Relaxed crystal structures

Ba3Mo2O8 (C2/c), relaxed in r2SCAN:
{"group": "C2/c", "cell": {"a": 14.541, "b": 6.043, "c": 10.429, "beta": 103.19}, "sites": [["Ba", "4e", 0, 0.2425, 0.25], ["Ba", "8f", 0.1986, 0.2645, 0.6533], ["Mo", "8f", 0.1087, 0.2536, 0.9554], ["O", "8f", 0.0179, 0.2274, 0.5673], ["O", "8f", 0.144, 0.03, 0.8575], ["O", "8f", 0.1493, 0.2907, 0.1339], ["O", "8f", 0.1597, 0.4993, 0.894]]}

Ba3Nb2O8 (C2/c), no spin, relaxed in r2SCAN:
{"group": "C2/c", "cell": {"a": 14.659, "b": 6.068, "c": 10.544, "beta": 104.55}, "sites": [["Ba", "4e", 0, 0.2085, 0.25], ["Ba", "8f", 0.2015, 0.2411, 0.6484], ["Nb", "8f", 0.1085, 0.2605, 0.9532], ["O", "8f", 0.02, 0.2267, 0.5969], ["O", "8f", 0.1594, 0.026, 0.8819], ["O", "8f", 0.1499, 0.2461, 0.1343], ["O", "8f", 0.1453, 0.5264, 0.8946]]}

Ba3Bi2O8 (R-3m), relaxed in r2SCAN:
{"group": "R-3m", "cell": {"a": 6.215, "c": 21.662}, "sites": [["Ba", "3a", 0, 0, 0], ["Ba", "6c", 0, 0, 0.199], ["Bi", "6c", 0, 0, 0.406], ["O", "6c", 0, 0, 0.3144], ["O", "18h", 0.1579, 0.8421, 0.1024]]}

Ba3Tc2O8 (R-3m), relaxed in r2SCAN:
{"group": "R-3m", "cell": {"a": 5.933, "c": 21.537}, "sites": [["Ba", "3a", 0, 0, 0], ["Ba", "6c", 0, 0, 0.2021], ["Tc", "6c", 0, 0, 0.4054], ["O", "6c", 0, 0, 0.3214], ["O", "18h", 0.1669, 0.8331, 0.5649]]}
